Relaxed structures from a DFT study of SiH3 adsorbed on Si-terminated TaSi2(10-12) precovered with 9.2 Cl per nm²

They can include metastable forms and reference structures, such as a clean host or a free molecule. Learned potentials proposed many of the starting structures, and made any amorphous part.

A slab (Cl14H3Si61Ta27), relaxed in rev-vdW-DF2 with the first 45 atoms held:
105
Lattice="14.3049 0 0 -4.6427 10.6756 0 0 0 25" pbc="T T F"
Si 10.787 1.638 6
Si 6.519 2.264 6.038
Si -0.298 5.197 6
Si 9.74 5.822 6.038
Si 2.923 8.755 6
Si -1.344 9.381 6.038
Si 13.721 0.529 6.488
Si 2.636 4.087 6.488
Si 5.857 7.646 6.488
Ta 8.317 0.564 6.88
Si 4.068 1.101 6.86
Ta 11.538 4.123 6.88
Si 7.289 4.66 6.86
Ta 0.454 7.681 6.88
Si 10.509 8.218 6.86
Ta 0.257 3.004 7.31
Ta 3.478 6.563 7.31
Ta 6.698 10.121 7.31
Ta 1.67 0.107 7.74
Ta 4.891 3.665 7.74
Ta 8.112 7.224 7.74
Si 9.069 3.049 7.759
Si -2.015 6.607 7.759
Si 1.205 10.166 7.759
Si 12.182 1.921 8.132
Si 1.098 5.48 8.132
Si 4.319 9.038 8.132
Si 6.761 2.045 8.581
Si 2.493 2.671 8.62
Si 9.981 5.604 8.581
Si 5.714 6.229 8.62
Si -1.103 9.162 8.581
Si 8.935 9.788 8.62
Si 9.695 0.936 9.069
Si -1.389 4.494 9.069
Si 1.831 8.053 9.069
Si 0.042 1.508 9.442
Si 3.263 5.067 9.442
Si 6.483 8.625 9.442
Ta 4.291 0.971 9.461
Ta 7.512 4.53 9.461
Ta 10.733 8.088 9.461
Ta 10.536 3.411 9.891
Ta -0.548 6.97 9.891
Ta 2.672 10.528 9.891
Ta 11.937 0.506 10.248
Si 5.049 3.43 10.306
Ta 0.849 4.068 10.294
Si 8.272 7.01 10.324
Ta 4.087 7.597 10.31
Si -2.792 10.583 10.348
Si 8.199 2.315 10.68
Si 11.337 5.881 10.701
Si 0.311 9.433 10.688
Si 2.671 2.408 11.126
Si 4.921 10.206 11.126
Si 5.899 5.966 11.247
Si 1.708 6.665 11.197
Si 12.793 3.084 11.331
Si 9.151 9.588 11.254
Si 5.709 1.325 11.682
Si 8.911 4.903 11.72
Si -2.234 8.497 11.731
Ta 3.478 4.877 11.981
Si -0.856 5.476 12.012
Ta 6.74 8.53 11.953
Ta 0.264 1.399 12.112
Si 10.402 1.963 12.187
Si 2.494 9.031 12.188
Ta 6.551 3.737 12.397
Ta 9.74 7.34 12.447
Ta 3.378 0.202 12.479
Si 12.086 0.26 12.809
Ta 7.991 0.878 12.799
Si 4.456 7.77 12.85
Ta 0.039 8.008 12.798
Ta 11.147 4.468 12.878
Si 1.169 5.343 13.122
Si 4.18 2.635 13.175
Si 7.377 6.308 13.264
Si -3.745 9.901 13.312
Si 8.788 3.216 13.607
Si 1.866 3.076 13.671
Si -2.255 6.792 13.667
Si 5.193 9.911 13.725
Si 1.117 10.305 13.689
Cl 4.059 6.123 14.183
H 9.376 7.233 14.363
Si 13.511 1.787 14.54
Cl 5.571 3.213 14.795
Cl -1.32 3.921 14.806
Cl 1.044 6.867 14.843
Cl -1.868 10.086 14.804
Si 9.359 8.731 14.941
Cl 9.827 4.412 15.107
H 7.94 9.09 15.164
Cl 8.305 1.597 15.255
Cl 7.061 6.239 15.362
Cl 11.629 1.244 15.452
Cl 2.188 3.579 15.732
Cl 5.187 9.244 15.729
Cl -2.121 6.902 15.784
Cl 1.208 10.166 15.783
Cl 0.26 1.143 16.239
H 10.096 8.529 16.21

A slab (Cl14Si60Ta27), relaxed in rev-vdW-DF2 with the first 45 atoms held:
101
Lattice="14.3049 0 0 -4.6427 10.6756 0 0 0 25" pbc="T T F"
Si 10.787 1.638 6
Si 6.519 2.264 6.038
Si -0.298 5.197 6
Si 9.74 5.822 6.038
Si 2.923 8.755 6
Si -1.344 9.381 6.038
Si 13.721 0.529 6.488
Si 2.636 4.087 6.488
Si 5.857 7.646 6.488
Ta 8.317 0.564 6.88
Si 4.068 1.101 6.86
Ta 11.538 4.123 6.88
Si 7.289 4.66 6.86
Ta 0.454 7.681 6.88
Si 10.509 8.218 6.86
Ta 0.257 3.004 7.31
Ta 3.478 6.563 7.31
Ta 6.698 10.121 7.31
Ta 1.67 0.107 7.74
Ta 4.891 3.665 7.74
Ta 8.112 7.224 7.74
Si 9.069 3.049 7.759
Si -2.015 6.607 7.759
Si 1.205 10.166 7.759
Si 12.182 1.921 8.132
Si 1.098 5.48 8.132
Si 4.319 9.038 8.132
Si 6.761 2.045 8.581
Si 2.493 2.671 8.62
Si 9.981 5.604 8.581
Si 5.714 6.229 8.62
Si -1.103 9.162 8.581
Si 8.935 9.788 8.62
Si 9.695 0.936 9.069
Si -1.389 4.494 9.069
Si 1.831 8.053 9.069
Si 0.042 1.508 9.442
Si 3.263 5.067 9.442
Si 6.483 8.625 9.442
Ta 4.291 0.971 9.461
Ta 7.512 4.53 9.461
Ta 10.733 8.088 9.461
Ta 10.536 3.411 9.891
Ta -0.548 6.97 9.891
Ta 2.672 10.528 9.891
Ta 11.939 0.519 10.3
Si 5.06 3.447 10.315
Ta 0.865 4.063 10.322
Si 8.273 7.019 10.299
Ta 4.085 7.617 10.326
Si -2.754 10.57 10.338
Si 8.187 2.309 10.675
Si 11.346 5.873 10.693
Si 0.308 9.429 10.684
Si 4.911 10.208 11.139
Si 2.715 2.415 11.221
Si 1.687 6.664 11.185
Si 9.14 9.613 11.176
Si 12.806 3.056 11.336
Si 5.886 5.995 11.288
Si -2.209 8.473 11.613
Si 5.686 1.331 11.741
Si 8.897 4.938 11.722
Ta 6.769 8.571 11.943
Ta 0.382 1.417 12.031
Ta 3.452 4.931 12.013
Si 10.37 1.984 12.133
Si -0.895 5.471 12.052
Si 2.452 8.992 12.109
Ta 6.572 3.763 12.412
Ta 9.782 7.397 12.35
Ta 3.402 0.123 12.523
Ta 8.001 0.877 12.801
Si 11.918 0.326 12.943
Ta 11.105 4.445 12.859
Si 4.476 7.891 12.886
Ta -0.027 8.069 12.85
Si 4.236 2.818 13.135
Si 1.13 5.521 13.194
Si 7.441 6.424 13.243
Si -3.827 9.792 13.181
Si 8.812 3.214 13.597
Si 1.466 3.278 13.593
Si -2.32 6.743 13.702
Si 1.285 10.262 13.737
Si 5.239 9.948 13.825
Cl 4.05 6.237 14.206
Si 13.444 1.49 14.251
Cl -1.5 9.285 14.616
Cl 3.738 1.49 14.752
Cl 5.976 3.733 14.843
Cl 12.472 3.352 14.861
Cl 0.974 6.874 14.932
Cl 9.654 4.562 15.054
Cl 8.449 1.651 15.239
Cl 7.252 6.666 15.315
Cl 1.532 3.472 15.73
Cl -2.28 6.587 15.828
Cl 1.485 10.038 15.821
Cl 5.531 9.569 15.859
Cl 13.76 0.602 16.091
